Relaxed surfaces of ScCuIn2 (Cmcm)

Miller indices refer to the conventional cell with roughly a = 4.2 Å, b = 10.1 Å, c = 7.3 Å. A slab's termination, or an adsorbate's site, needn't be the most stable one. Unless it was free, the lattice is the bulk crystal's, which may come from another functional.

A (010) slab (4 Cu, 8 In and 4 Sc atoms), relaxed in RPBE:
16
Lattice="4.3364 0 0 0 7.289 0 0 0 24.6441" pbc="T T F"
Cu 0 5.467 7.85
In 2.168 3.85 7.993
In 2.168 7.084 7.993
Sc 0 1.822 9.012
Sc 0 5.467 10.567
In 2.168 0.329 11.03
In 2.168 3.315 11.03
Cu 0 1.822 11.939
Cu 2.168 5.467 12.705
In 0 3.974 13.614
In 0 6.96 13.614
Sc 2.168 1.822 14.077
Sc 2.168 5.467 15.632
In 0 0.205 16.652
In 0 3.439 16.652
Cu 2.168 1.822 16.794
